Relaxed structures from a DFT study of these cases:
- a 2-atom Sb cluster on TiN(111), with a full layer of NH in the places of the next N
- a single Sb adatom on TiN(111), with a full layer of NH in the places of the next N
- a 3-atom Sb cluster on TiN(111), with a full layer of NH in the places of the next N
- a 4-atom Sb cluster on TiN(111), with a full layer of NH in the places of the next N
- a 5-atom Sb cluster on TiN(111), with a full layer of NH in the places of the next N
- a 6-atom Sb cluster on TiN(111), with a full layer of NH in the places of the next N

They can include metastable forms and reference structures, such as a clean host or a free molecule. Learned potentials proposed many of the starting structures, and made any amorphous part.

A slab (H12N48O12Sb5Ti48, net moment 0.4 μB), relaxed in r2SCAN+rVV10 with the first 48 atoms held:
125
Lattice="10.3475 0 0 -5.1737 8.9612 0 0 0 28.9" pbc="T T F"
O 1.725 0 2
O 6.898 0 2
O -0.862 1.494 2
O 4.311 1.494 2
O 1.725 2.987 2
O 6.898 2.987 2
O -0.862 4.481 2
O 4.311 4.481 2
O -3.449 5.974 2
O 1.725 5.974 2
O -0.862 7.468 2
O 4.311 7.468 2
Ti 3.449 0 2.95
Ti 8.623 0 2.95
Ti 0.862 1.494 2.95
Ti 6.036 1.494 2.95
Ti -1.725 2.987 2.95
Ti 3.449 2.987 2.95
Ti 0.862 4.481 2.95
Ti 6.036 4.481 2.95
Ti -1.725 5.974 2.95
Ti 3.449 5.974 2.95
Ti -4.312 7.468 2.95
Ti 0.862 7.468 2.95
N 0 0 4.17
N 5.174 0 4.17
N 2.587 1.494 4.17
N 7.761 1.494 4.17
N 0 2.987 4.17
N 5.174 2.987 4.17
N -2.587 4.481 4.17
N 2.587 4.481 4.17
N 0 5.974 4.17
N 5.174 5.974 4.17
N -2.587 7.468 4.17
N 2.587 7.468 4.17
Ti 1.725 0 5.389
Ti 6.898 0 5.389
Ti -0.862 1.494 5.389
Ti 4.311 1.494 5.389
Ti 1.725 2.987 5.389
Ti 6.898 2.987 5.389
Ti -0.862 4.481 5.389
Ti 4.311 4.481 5.389
Ti -3.449 5.974 5.389
Ti 1.725 5.974 5.389
Ti -0.862 7.468 5.389
Ti 4.311 7.468 5.389
N 3.448 0 6.607
N 8.623 0 6.603
N 0.863 1.494 6.603
N 6.034 1.493 6.605
N -1.725 2.988 6.604
N 3.449 2.987 6.607
N 0.863 4.482 6.606
N 6.036 4.48 6.608
N -1.725 5.974 6.607
N 3.45 5.974 6.606
N -4.31 7.466 6.605
N 0.861 7.468 6.606
Ti 5.17 0.002 7.823
Ti 2.583 1.493 7.82
Ti 7.757 1.495 7.812
Ti 0.001 2.989 7.814
Ti 5.173 2.984 7.826
Ti -2.584 4.476 7.82
Ti 2.588 4.483 7.823
Ti 0 5.976 7.824
Ti 5.176 5.972 7.823
Ti -2.587 7.466 7.825
Ti 2.587 7.469 7.815
Ti -5.171 8.96 7.811
N 6.895 0.002 9.04
N -0.862 1.495 9.028
N 1.725 2.988 9.044
N 6.897 2.986 9.048
N -0.862 4.482 9.046
N 4.311 4.481 9.05
N -3.45 5.977 9.049
N 1.724 5.972 9.048
N -0.863 7.468 9.05
N 4.313 7.465 9.039
N -3.448 8.959 9.045
N 4.315 1.493 9.051
Ti 3.456 0.002 10.287
Ti 8.626 0.001 10.254
Ti 0.862 1.49 10.269
Ti 6.052 1.493 10.303
Ti 3.453 2.984 10.282
Ti 8.621 2.986 10.273
Ti 0.854 4.469 10.292
Ti 6.034 4.488 10.285
Ti -1.729 5.978 10.287
Ti 3.444 5.973 10.288
Ti -4.319 7.485 10.297
Ti 0.864 7.462 10.28
N 10.339 0.008 11.333
N 2.586 1.494 11.344
N 7.772 1.489 11.341
N -0.005 2.977 11.341
N 5.175 2.989 11.349
N -2.588 4.482 11.345
N 2.585 4.477 11.343
N 0 5.973 11.348
N 5.172 5.975 11.343
N 2.587 7.471 11.33
N -2.587 7.47 11.351
N 0.005 8.959 11.352
H 2.599 7.545 12.346
H 10.233 0.124 12.352
H 7.924 1.443 12.354
H 2.544 1.493 12.359
H -0.054 2.877 12.356
H 5.179 2.991 12.364
H 2.577 4.463 12.36
H 7.775 4.454 12.36
H 0.012 5.974 12.364
H 5.181 6.022 12.36
H -2.61 7.471 12.367
H 0.025 8.946 12.368
Sb 9.566 1.265 14.733
Sb 3.36 6.133 14.68
Sb 5.677 7.747 15.254
Sb 2.14 8.639 15.414
Sb 3.729 7.126 17.276

A slab (H12N48O12Sb5Ti48, net moment 0.4 μB), relaxed in r2SCAN+rVV10 with the first 48 atoms held:
125
Lattice="10.3475 0 0 -5.1737 8.9612 0 0 0 28.9" pbc="T T F"
O 1.725 0 2
O 6.898 0 2
O -0.862 1.494 2
O 4.311 1.494 2
O 1.725 2.987 2
O 6.898 2.987 2
O -0.862 4.481 2
O 4.311 4.481 2
O -3.449 5.974 2
O 1.725 5.974 2
O -0.862 7.468 2
O 4.311 7.468 2
Ti 3.449 0 2.95
Ti 8.623 0 2.95
Ti 0.862 1.494 2.95
Ti 6.036 1.494 2.95
Ti -1.725 2.987 2.95
Ti 3.449 2.987 2.95
Ti 0.862 4.481 2.95
Ti 6.036 4.481 2.95
Ti -1.725 5.974 2.95
Ti 3.449 5.974 2.95
Ti -4.312 7.468 2.95
Ti 0.862 7.468 2.95
N 0 0 4.17
N 5.174 0 4.17
N 2.587 1.494 4.17
N 7.761 1.494 4.17
N 0 2.987 4.17
N 5.174 2.987 4.17
N -2.587 4.481 4.17
N 2.587 4.481 4.17
N 0 5.974 4.17
N 5.174 5.974 4.17
N -2.587 7.468 4.17
N 2.587 7.468 4.17
Ti 1.725 0 5.389
Ti 6.898 0 5.389
Ti -0.862 1.494 5.389
Ti 4.311 1.494 5.389
Ti 1.725 2.987 5.389
Ti 6.898 2.987 5.389
Ti -0.862 4.481 5.389
Ti 4.311 4.481 5.389
Ti -3.449 5.974 5.389
Ti 1.725 5.974 5.389
Ti -0.862 7.468 5.389
Ti 4.311 7.468 5.389
N 3.45 0.002 6.605
N 8.623 0 6.607
N 0.863 1.493 6.607
N 6.037 1.494 6.607
N -1.723 2.986 6.605
N 3.449 2.987 6.607
N 0.863 4.479 6.607
N 6.036 4.481 6.604
N -1.724 5.974 6.603
N 3.447 5.974 6.606
N -4.312 7.468 6.603
N 0.862 7.469 6.606
Ti 5.174 0.003 7.823
Ti 2.589 1.494 7.825
Ti 7.764 1.495 7.826
Ti 0 2.984 7.824
Ti 5.176 2.993 7.82
Ti 2.586 4.48 7.824
Ti 7.761 4.477 7.812
Ti -0.001 5.974 7.816
Ti 5.172 5.974 7.815
Ti -2.587 7.471 7.811
Ti 2.584 7.468 7.823
Ti -5.172 8.957 7.82
N 1.726 0.002 9.045
N 6.898 0 9.049
N 4.31 1.492 9.048
N 6.9 2.987 9.048
N -0.862 4.477 9.04
N 4.311 4.481 9.046
N 1.727 5.975 9.048
N 6.897 5.973 9.029
N -0.861 7.471 9.039
N 4.311 7.467 9.044
N -0.863 1.497 9.052
N 1.725 2.987 9.05
Ti 8.624 0.005 10.283
Ti 0.858 1.499 10.287
Ti 6.031 1.489 10.283
Ti -1.732 3.002 10.303
Ti 3.449 2.982 10.287
Ti 0.867 4.485 10.281
Ti 6.038 4.479 10.273
Ti -1.726 5.976 10.253
Ti 3.464 5.974 10.292
Ti -4.309 7.469 10.27
Ti 0.866 7.464 10.288
Ti -1.735 8.946 10.297
N 0 -0.001 11.345
N 7.759 1.494 11.349
N 5.173 2.986 11.345
N -2.588 4.493 11.341
N 2.588 4.481 11.348
N -0.003 5.973 11.332
N 5.185 5.975 11.341
N -2.589 7.457 11.332
N 2.591 7.468 11.343
N 0 8.96 11.342
N 2.586 1.493 11.35
N 0 2.993 11.352
H -0.075 5.949 12.348
H -2.632 7.302 12.35
H 2.598 1.472 12.367
H 7.752 1.497 12.364
H 0 3.014 12.368
H 5.19 3.011 12.36
H 2.584 4.491 12.364
H -2.626 4.648 12.355
H 5.292 5.978 12.357
H 2.606 7.468 12.36
H -5.153 8.926 12.36
H -0.046 8.945 12.358
Sb -3.289 6.172 14.737
Sb 0.759 7.354 14.688
Sb -1.814 8.565 15.149
Sb -0.795 5.08 15.536
Sb -0.327 7.324 17.274

A slab (H12N48O12Sb5Ti48), relaxed in RPBE with the first 48 atoms held:
125
Lattice="10.3475 0 0 -5.1737 8.9612 0 0 0 28.9" pbc="T T F"
O 1.725 0 2
O 6.898 0 2
O -0.862 1.494 2
O 4.311 1.494 2
O 1.725 2.987 2
O 6.898 2.987 2
O -0.862 4.481 2
O 4.311 4.481 2
O -3.449 5.974 2
O 1.725 5.974 2
O -0.862 7.468 2
O 4.311 7.468 2
Ti 3.449 0 2.95
Ti 8.623 0 2.95
Ti 0.862 1.494 2.95
Ti 6.036 1.494 2.95
Ti -1.725 2.987 2.95
Ti 3.449 2.987 2.95
Ti 0.862 4.481 2.95
Ti 6.036 4.481 2.95
Ti -1.725 5.974 2.95
Ti 3.449 5.974 2.95
Ti -4.312 7.468 2.95
Ti 0.862 7.468 2.95
N 0 0 4.17
N 5.174 0 4.17
N 2.587 1.494 4.17
N 7.761 1.494 4.17
N 0 2.987 4.17
N 5.174 2.987 4.17
N -2.587 4.481 4.17
N 2.587 4.481 4.17
N 0 5.974 4.17
N 5.174 5.974 4.17
N -2.587 7.468 4.17
N 2.587 7.468 4.17
Ti 1.725 0 5.389
Ti 6.898 0 5.389
Ti -0.862 1.494 5.389
Ti 4.311 1.494 5.389
Ti 1.725 2.987 5.389
Ti 6.898 2.987 5.389
Ti -0.862 4.481 5.389
Ti 4.311 4.481 5.389
Ti -3.449 5.974 5.389
Ti 1.725 5.974 5.389
Ti -0.862 7.468 5.389
Ti 4.311 7.468 5.389
N 3.45 0 6.639
N 8.624 0.001 6.639
N 0.862 1.494 6.639
N 6.037 1.493 6.639
N -1.725 2.987 6.64
N 3.449 2.987 6.637
N 0.861 4.481 6.638
N 6.037 4.481 6.638
N -1.725 5.974 6.64
N 3.449 5.975 6.637
N -4.311 7.469 6.639
N 0.862 7.468 6.639
Ti 0.001 0.001 7.878
Ti 2.587 1.493 7.875
Ti 7.761 1.493 7.878
Ti -0.002 2.988 7.877
Ti 5.174 2.985 7.87
Ti -2.586 4.481 7.88
Ti 2.587 4.481 7.867
Ti -0.002 5.974 7.877
Ti 5.174 5.976 7.87
Ti -2.587 7.468 7.878
Ti 2.587 7.468 7.875
Ti 0.001 8.96 7.878
N 1.724 0 9.122
N 6.898 0.001 9.122
N -0.863 1.493 9.123
N 4.312 1.494 9.117
N 1.725 2.986 9.114
N 6.899 2.987 9.12
N -0.864 4.481 9.122
N 4.312 4.481 9.111
N -3.448 5.974 9.12
N 1.724 5.975 9.114
N -0.863 7.469 9.123
N 4.312 7.468 9.117
Ti 3.445 0.003 10.385
Ti 0.863 1.49 10.386
Ti 6.032 1.502 10.383
Ti -1.718 2.989 10.39
Ti 3.447 2.99 10.373
Ti 0.866 4.481 10.371
Ti 6.036 4.481 10.377
Ti -1.717 5.973 10.39
Ti 3.447 5.972 10.373
Ti 0.863 7.472 10.386
Ti 6.033 7.46 10.383
Ti 3.445 8.959 10.385
N 5.172 0.004 11.466
N 2.586 1.497 11.461
N 7.76 1.495 11.467
N 0.006 2.987 11.464
N 5.171 2.991 11.458
N -2.587 4.481 11.467
N 2.589 4.481 11.456
N 0.006 5.975 11.464
N 5.171 5.971 11.458
N -2.588 7.467 11.467
N 2.586 7.465 11.461
N 5.172 8.958 11.466
H 5.164 0.022 12.488
H 7.752 1.497 12.489
H 2.611 1.566 12.485
H 0.068 3.001 12.488
H 5.129 3.022 12.486
H 2.57 4.481 12.484
H 7.712 4.481 12.489
H 5.129 5.94 12.486
H 0.069 5.962 12.488
H 2.61 7.395 12.485
H -2.595 7.465 12.489
H 5.164 8.938 12.488
Sb 4.136 2.26 15.439
Sb 1.525 3.123 15.407
Sb 5.758 4.48 15.441
Sb 1.537 5.872 15.407
Sb 4.154 6.713 15.438

A slab (H12N48O12Sb5Ti48), relaxed in PBEsol with the first 48 atoms held:
125
Lattice="10.3475 0 0 -5.1737 8.9612 0 0 0 28.9" pbc="T T F"
O 1.725 0 2
O 6.898 0 2
O -0.862 1.494 2
O 4.311 1.494 2
O 1.725 2.987 2
O 6.898 2.987 2
O -0.862 4.481 2
O 4.311 4.481 2
O -3.449 5.974 2
O 1.725 5.974 2
O -0.862 7.468 2
O 4.311 7.468 2
Ti 3.449 0 2.95
Ti 8.623 0 2.95
Ti 0.862 1.494 2.95
Ti 6.036 1.494 2.95
Ti -1.725 2.987 2.95
Ti 3.449 2.987 2.95
Ti 0.862 4.481 2.95
Ti 6.036 4.481 2.95
Ti -1.725 5.974 2.95
Ti 3.449 5.974 2.95
Ti -4.312 7.468 2.95
Ti 0.862 7.468 2.95
N 0 0 4.17
N 5.174 0 4.17
N 2.587 1.494 4.17
N 7.761 1.494 4.17
N 0 2.987 4.17
N 5.174 2.987 4.17
N -2.587 4.481 4.17
N 2.587 4.481 4.17
N 0 5.974 4.17
N 5.174 5.974 4.17
N -2.587 7.468 4.17
N 2.587 7.468 4.17
Ti 1.725 0 5.389
Ti 6.898 0 5.389
Ti -0.862 1.494 5.389
Ti 4.311 1.494 5.389
Ti 1.725 2.987 5.389
Ti 6.898 2.987 5.389
Ti -0.862 4.481 5.389
Ti 4.311 4.481 5.389
Ti -3.449 5.974 5.389
Ti 1.725 5.974 5.389
Ti -0.862 7.468 5.389
Ti 4.311 7.468 5.389
N 3.45 0 6.592
N 8.623 0.001 6.592
N 0.862 1.494 6.591
N 6.037 1.492 6.591
N -1.725 2.987 6.592
N 3.449 2.986 6.59
N 0.861 4.481 6.591
N 6.037 4.481 6.59
N -1.725 5.975 6.592
N 3.449 5.975 6.589
N -4.311 7.47 6.591
N 0.862 7.467 6.591
Ti 0.001 0.002 7.798
Ti 2.587 1.493 7.795
Ti 7.761 1.493 7.798
Ti -0.002 2.987 7.798
Ti 5.175 2.985 7.789
Ti -2.586 4.481 7.799
Ti 2.586 4.481 7.788
Ti -0.002 5.974 7.798
Ti 5.175 5.977 7.789
Ti -2.587 7.468 7.798
Ti 2.587 7.469 7.795
Ti 0.001 8.96 7.798
N 1.724 0 9.014
N 6.897 0.001 9.014
N -0.863 1.493 9.017
N 4.311 1.494 9.009
N 1.724 2.987 9.006
N 6.901 2.988 9.011
N -0.863 4.481 9.014
N 4.312 4.481 8.999
N -3.447 5.974 9.011
N 1.724 5.975 9.006
N -0.863 7.469 9.017
N 4.311 7.468 9.009
Ti 3.446 0.003 10.245
Ti 0.863 1.491 10.247
Ti 6.033 1.501 10.242
Ti 3.447 2.99 10.232
Ti 0.867 4.481 10.234
Ti 6.036 4.481 10.234
Ti 3.447 5.972 10.232
Ti 0.863 7.472 10.247
Ti 6.033 7.461 10.242
Ti 3.446 8.96 10.245
Ti -1.718 2.99 10.251
Ti -1.718 5.972 10.25
N 5.172 0.005 11.303
N 2.587 1.497 11.294
N 7.759 1.495 11.302
N 0.006 2.988 11.299
N 5.171 2.991 11.284
N 2.592 4.481 11.289
N 7.759 4.481 11.302
N 0.006 5.974 11.299
N 5.171 5.971 11.284
N -2.588 7.467 11.302
N 2.587 7.465 11.293
N 5.172 8.957 11.303
H 5.161 0.029 12.329
H 7.748 1.498 12.328
H 2.614 1.576 12.323
H 0.073 2.999 12.329
H 5.124 3.033 12.319
H 2.583 4.481 12.324
H 7.699 4.481 12.329
H 5.124 5.929 12.319
H 0.073 5.963 12.329
H 2.614 7.385 12.323
H -2.599 7.463 12.328
H 5.161 8.931 12.33
Sb 1.546 3.143 14.818
Sb 1.56 5.847 14.816
Sb 4.114 2.296 14.862
Sb 5.711 4.481 14.856
Sb 4.134 6.68 14.862

A slab (H12N48O12Sb5Ti48, net moment 0.6 μB), relaxed in RPBE with the first 48 atoms held:
125
Lattice="10.3475 0 0 -5.1737 8.9612 0 0 0 28.9" pbc="T T F"
O 1.725 0 2
O 6.898 0 2
O -0.862 1.494 2
O 4.311 1.494 2
O 1.725 2.987 2
O 6.898 2.987 2
O -0.862 4.481 2
O 4.311 4.481 2
O -3.449 5.974 2
O 1.725 5.974 2
O -0.862 7.468 2
O 4.311 7.468 2
Ti 3.449 0 2.95
Ti 8.623 0 2.95
Ti 0.862 1.494 2.95
Ti 6.036 1.494 2.95
Ti -1.725 2.987 2.95
Ti 3.449 2.987 2.95
Ti 0.862 4.481 2.95
Ti 6.036 4.481 2.95
Ti -1.725 5.974 2.95
Ti 3.449 5.974 2.95
Ti -4.312 7.468 2.95
Ti 0.862 7.468 2.95
N 0 0 4.17
N 5.174 0 4.17
N 2.587 1.494 4.17
N 7.761 1.494 4.17
N 0 2.987 4.17
N 5.174 2.987 4.17
N -2.587 4.481 4.17
N 2.587 4.481 4.17
N 0 5.974 4.17
N 5.174 5.974 4.17
N -2.587 7.468 4.17
N 2.587 7.468 4.17
Ti 1.725 0 5.389
Ti 6.898 0 5.389
Ti -0.862 1.494 5.389
Ti 4.311 1.494 5.389
Ti 1.725 2.987 5.389
Ti 6.898 2.987 5.389
Ti -0.862 4.481 5.389
Ti 4.311 4.481 5.389
Ti -3.449 5.974 5.389
Ti 1.725 5.974 5.389
Ti -0.862 7.468 5.389
Ti 4.311 7.468 5.389
N 3.449 0 6.64
N 8.623 0 6.637
N 0.863 1.494 6.637
N 6.035 1.494 6.639
N -1.725 2.988 6.637
N 3.45 2.987 6.64
N 0.863 4.481 6.639
N 6.036 4.481 6.64
N -1.725 5.974 6.64
N 3.449 5.974 6.639
N -4.311 7.467 6.639
N 0.862 7.468 6.639
Ti 0.001 -0.001 7.873
Ti 5.172 0.001 7.882
Ti 2.582 1.494 7.878
Ti 7.759 1.493 7.875
Ti 0.001 2.988 7.876
Ti 5.174 2.985 7.884
Ti -2.584 4.476 7.879
Ti 2.587 4.482 7.881
Ti 0 5.975 7.882
Ti 5.175 5.974 7.882
Ti -2.588 7.467 7.883
Ti 2.588 7.47 7.876
N 1.724 -0.001 9.121
N 6.897 0.001 9.12
N -0.862 1.494 9.112
N 4.313 1.493 9.124
N 1.724 2.988 9.121
N 6.898 2.986 9.123
N -0.862 4.481 9.122
N 4.312 4.481 9.123
N -3.45 5.975 9.123
N 1.724 5.974 9.122
N -0.863 7.468 9.123
N 4.312 7.467 9.118
Ti 3.455 0.003 10.377
Ti 0.862 1.491 10.365
Ti 6.048 1.494 10.389
Ti 3.452 2.985 10.376
Ti 8.621 2.987 10.367
Ti 0.856 4.47 10.384
Ti 6.034 4.488 10.378
Ti -1.728 5.978 10.378
Ti 3.444 5.973 10.375
Ti -4.317 7.48 10.386
Ti 0.865 7.463 10.375
Ti 3.45 8.96 10.357
N 5.176 0 11.47
N 10.344 0.003 11.467
N 2.588 1.494 11.466
N 7.764 1.493 11.468
N -0.003 2.983 11.468
N 5.175 2.989 11.47
N -2.588 4.484 11.466
N 2.586 4.479 11.468
N -0.001 5.973 11.469
N 5.171 5.976 11.469
N -2.586 7.47 11.47
N 2.587 7.466 11.463
H 10.287 0.063 12.49
H 2.559 1.492 12.486
H 7.849 1.463 12.487
H -0.029 2.921 12.488
H 5.18 2.989 12.49
H -2.578 4.464 12.486
H 2.585 4.484 12.488
H 0.003 5.969 12.489
H 5.158 5.999 12.489
H -2.598 7.474 12.49
H 2.612 7.491 12.483
H 0.014 8.955 12.491
Sb 9.601 1.197 15.459
Sb 3.381 6.085 15.711
Sb 5.742 7.719 16.243
Sb 2.144 8.649 16.355
Sb 3.75 7.193 18.303

A slab (H12N48O12Sb5Ti48), relaxed in PBEsol with the first 48 atoms held:
125
Lattice="10.3475 0 0 -5.1737 8.9612 0 0 0 28.9" pbc="T T F"
O 1.725 0 2
O 6.898 0 2
O -0.862 1.494 2
O 4.311 1.494 2
O 1.725 2.987 2
O 6.898 2.987 2
O -0.862 4.481 2
O 4.311 4.481 2
O -3.449 5.974 2
O 1.725 5.974 2
O -0.862 7.468 2
O 4.311 7.468 2
Ti 3.449 0 2.95
Ti 8.623 0 2.95
Ti 0.862 1.494 2.95
Ti 6.036 1.494 2.95
Ti -1.725 2.987 2.95
Ti 3.449 2.987 2.95
Ti 0.862 4.481 2.95
Ti 6.036 4.481 2.95
Ti -1.725 5.974 2.95
Ti 3.449 5.974 2.95
Ti -4.312 7.468 2.95
Ti 0.862 7.468 2.95
N 0 0 4.17
N 5.174 0 4.17
N 2.587 1.494 4.17
N 7.761 1.494 4.17
N 0 2.987 4.17
N 5.174 2.987 4.17
N -2.587 4.481 4.17
N 2.587 4.481 4.17
N 0 5.974 4.17
N 5.174 5.974 4.17
N -2.587 7.468 4.17
N 2.587 7.468 4.17
Ti 1.725 0 5.389
Ti 6.898 0 5.389
Ti -0.862 1.494 5.389
Ti 4.311 1.494 5.389
Ti 1.725 2.987 5.389
Ti 6.898 2.987 5.389
Ti -0.862 4.481 5.389
Ti 4.311 4.481 5.389
Ti -3.449 5.974 5.389
Ti 1.725 5.974 5.389
Ti -0.862 7.468 5.389
Ti 4.311 7.468 5.389
N 3.448 0 6.593
N 8.623 0 6.589
N 0.863 1.494 6.589
N 6.034 1.494 6.591
N -1.724 2.988 6.589
N 3.449 2.987 6.593
N 0.863 4.482 6.591
N 6.036 4.48 6.593
N -1.725 5.974 6.593
N 3.45 5.974 6.592
N -4.31 7.466 6.591
N 0.861 7.468 6.592
Ti 5.17 0.002 7.801
Ti 2.583 1.493 7.798
Ti 7.757 1.495 7.79
Ti 0.001 2.989 7.793
Ti 5.174 2.985 7.804
Ti -2.584 4.477 7.798
Ti 2.587 4.482 7.801
Ti 0 5.975 7.802
Ti 5.176 5.973 7.801
Ti -2.587 7.466 7.803
Ti 2.587 7.469 7.794
Ti -5.171 8.96 7.789
N 6.895 0.002 9.007
N -0.863 1.495 8.995
N 4.318 1.493 9.018
N 1.725 2.988 9.011
N 6.896 2.987 9.014
N -0.862 4.481 9.013
N 4.311 4.481 9.016
N -3.452 5.979 9.016
N 1.722 5.97 9.015
N -0.862 7.468 9.016
N 4.313 7.465 9.006
N -3.447 8.959 9.011
Ti 3.457 0.002 10.239
Ti 8.626 0 10.209
Ti 0.861 1.489 10.221
Ti 3.452 2.985 10.236
Ti 8.621 2.985 10.225
Ti 0.853 4.466 10.25
Ti 6.033 4.489 10.239
Ti -1.728 5.978 10.239
Ti 3.443 5.973 10.24
Ti 0.865 7.461 10.233
Ti 6.056 1.494 10.259
Ti -4.321 7.488 10.255
N 10.337 0.011 11.294
N 2.587 1.494 11.297
N 7.774 1.489 11.3
N -0.006 2.974 11.3
N 5.175 2.989 11.303
N -2.588 4.483 11.298
N 2.586 4.477 11.302
N -0.001 5.973 11.303
N 5.171 5.975 11.302
N -2.586 7.47 11.306
N 2.587 7.469 11.288
N 0.005 8.958 11.306
H 10.216 0.145 12.327
H 7.96 1.434 12.323
H 2.539 1.493 12.32
H -0.07 2.842 12.323
H 5.179 2.994 12.327
H -2.571 4.452 12.321
H 2.588 4.481 12.33
H 0.014 5.974 12.326
H 5.163 6.034 12.329
H -2.615 7.472 12.331
H 2.608 7.537 12.317
H 0.03 8.945 12.331
Sb 9.568 1.288 14.633
Sb 3.378 6.153 14.608
Sb 5.674 7.785 15.19
Sb 2.167 8.656 15.347
Sb 3.741 7.144 17.209

A slab (H12N48O12Sb6Ti48, net moment 0.4 μB), relaxed in r2SCAN+rVV10 with the first 48 atoms held:
126
Lattice="10.3475 0 0 -5.1737 8.9612 0 0 0 28.9" pbc="T T F"
O 1.725 0 2
O 6.898 0 2
O -0.862 1.494 2
O 4.311 1.494 2
O 1.725 2.987 2
O 6.898 2.987 2
O -0.862 4.481 2
O 4.311 4.481 2
O -3.449 5.974 2
O 1.725 5.974 2
O -0.862 7.468 2
O 4.311 7.468 2
Ti 3.449 0 2.95
Ti 8.623 0 2.95
Ti 0.862 1.494 2.95
Ti 6.036 1.494 2.95
Ti -1.725 2.987 2.95
Ti 3.449 2.987 2.95
Ti 0.862 4.481 2.95
Ti 6.036 4.481 2.95
Ti -1.725 5.974 2.95
Ti 3.449 5.974 2.95
Ti -4.312 7.468 2.95
Ti 0.862 7.468 2.95
N 0 0 4.17
N 5.174 0 4.17
N 2.587 1.494 4.17
N 7.761 1.494 4.17
N 0 2.987 4.17
N 5.174 2.987 4.17
N -2.587 4.481 4.17
N 2.587 4.481 4.17
N 0 5.974 4.17
N 5.174 5.974 4.17
N -2.587 7.468 4.17
N 2.587 7.468 4.17
Ti 1.725 0 5.389
Ti 6.898 0 5.389
Ti -0.862 1.494 5.389
Ti 4.311 1.494 5.389
Ti 1.725 2.987 5.389
Ti 6.898 2.987 5.389
Ti -0.862 4.481 5.389
Ti 4.311 4.481 5.389
Ti -3.449 5.974 5.389
Ti 1.725 5.974 5.389
Ti -0.862 7.468 5.389
Ti 4.311 7.468 5.389
N 3.45 0.001 6.605
N 8.623 0 6.606
N 0.862 1.494 6.606
N 6.037 1.493 6.605
N -1.724 2.986 6.606
N 3.448 2.987 6.605
N 0.862 4.48 6.606
N 6.036 4.481 6.604
N -1.724 5.974 6.605
N 3.448 5.974 6.606
N -4.312 7.468 6.605
N 0.863 7.467 6.606
Ti -0.001 0 7.822
Ti 5.174 0 7.82
Ti 2.586 1.493 7.82
Ti 7.761 1.492 7.822
Ti 0 2.986 7.823
Ti 5.173 2.987 7.817
Ti -2.586 4.48 7.817
Ti 2.585 4.48 7.822
Ti 0 5.974 7.822
Ti 5.173 5.975 7.817
Ti -2.586 7.469 7.818
Ti 2.586 7.467 7.823
N 1.725 0.001 9.045
N 6.899 0 9.048
N -0.862 1.493 9.049
N 4.311 1.493 9.045
N 1.724 2.987 9.048
N 6.899 2.986 9.042
N -0.861 4.48 9.046
N 4.31 4.48 9.042
N -3.449 5.975 9.039
N 1.724 5.974 9.049
N -0.862 7.469 9.045
N 4.311 7.468 9.046
Ti 8.625 0.003 10.288
Ti 0.863 1.494 10.285
Ti 6.035 1.494 10.28
Ti -1.725 2.989 10.283
Ti 3.45 2.986 10.281
Ti 0.863 4.484 10.288
Ti 6.034 4.478 10.27
Ti -1.726 5.975 10.275
Ti 3.451 5.975 10.283
Ti -4.31 7.467 10.275
Ti 0.863 7.469 10.285
Ti -1.726 8.959 10.283
N 0.002 -0.001 11.345
N 5.173 0 11.348
N 2.587 1.493 11.348
N 7.759 1.495 11.345
N -0.001 2.989 11.35
N 5.174 2.987 11.335
N 2.589 4.48 11.345
N 7.757 4.482 11.335
N -0.001 5.975 11.345
N 5.176 5.972 11.335
N -2.587 7.467 11.337
N 2.589 7.468 11.35
H 5.167 0.011 12.364
H 2.599 1.493 12.364
H 7.736 1.506 12.362
H -0.006 2.988 12.365
H 5.186 3.007 12.354
H 2.61 4.465 12.362
H 7.721 4.501 12.352
H -0.033 5.99 12.361
H 5.211 5.951 12.352
H -2.599 7.448 12.356
H 2.591 7.464 12.365
H -5.144 8.94 12.361
Sb 6.936 3.178 14.849
Sb -1.937 5.764 14.849
Sb 4.465 4.587 14.851
Sb 5.938 7.174 14.85
Sb 5.709 3.895 17.306
Sb -3.18 6.455 17.305
